Relaxed surfaces of HgAl2Te4 (I-4)

Miller indices refer to the conventional cell with roughly a = 6.0 Å, c = 12.1 Å. A slab's termination, or an adsorbate's site, needn't be the most stable one. Unless it was free, the lattice is the bulk crystal's, which may come from another functional.

A (101) slab (6 Al, 3 Hg and 12 Te atoms), relaxed in r2SCAN+rVV10 with the first 7 atoms held:
21
Lattice="6.1722 0 0 -3.0861 6.6666 0 0 0 29.2783" pbc="T T F"
Te 1.52 6.047 12.601
Hg 3.086 3.809 13.352
Te 1.385 1.634 13.983
Al 0 6.428 14.72
Te -1.52 4.472 15.617
Al 0 2.381 16.088
Te 4.788 0.227 16.677
Te 4.373 2.187 6.983
Hg 5.799 0.404 8.411
Te 1.396 4.533 8.489
Al 3.14 2.668 9.151
Te 1.665 0.721 10.254
Al -0.006 5.208 10.577
Te -1.405 3.098 11.228
Te 1.461 3.198 18.141
Hg 3.129 1.055 18.762
Te -1.611 5.425 19.402
Al -0.005 3.498 20.302
Al 2.683 5.947 21.035
Te 4.597 1.571 21.211
Te 1.491 4.132 22.326

A (102) slab (10 Al, 5 Hg and 20 Te atoms), relaxed in r2SCAN+rVV10 with the first 7 atoms held:
35
Lattice="6.1722 0 0 0 17.0899 0 0 0 23.1515" pbc="T T F"
Te 1.701 3.715 11.398
Te 1.385 12.226 11.431
Al 3.086 5.944 11.529
Al 3.086 10.217 11.529
Hg 3.086 14.489 11.529
Te 1.52 16.849 11.534
Te 1.567 8.075 11.753
Te 1.728 12.576 6.715
Te 1.463 8.357 6.826
Te 1.079 4.058 6.994
Te 1.533 16.717 7.216
Al 2.592 10.386 7.743
Al 2.797 14.56 7.831
Hg 2.841 2.309 7.933
Hg 0.221 8.019 9.238
Al 0.017 3.971 9.322
Te 4.43 5.921 9.269
Te 4.903 14.384 9.295
Te 4.562 10.468 9.392
Al 0.027 16.681 9.359
Te 4.752 1.738 9.754
Te 4.547 1.439 13.483
Te 4.768 10.042 13.529
Hg 6.131 3.752 13.614
Te 4.667 6.143 13.665
Al 0.031 12.283 13.744
Al 0.018 16.396 13.687
Te 4.569 14.374 13.93
Al 2.658 1.462 15.179
Hg 2.586 10.033 15.329
Al 2.746 5.889 15.367
Te 1.46 16.463 15.845
Te 1.269 12.323 15.947
Te 1.6 3.647 16.06
Te 1.649 7.73 16.567
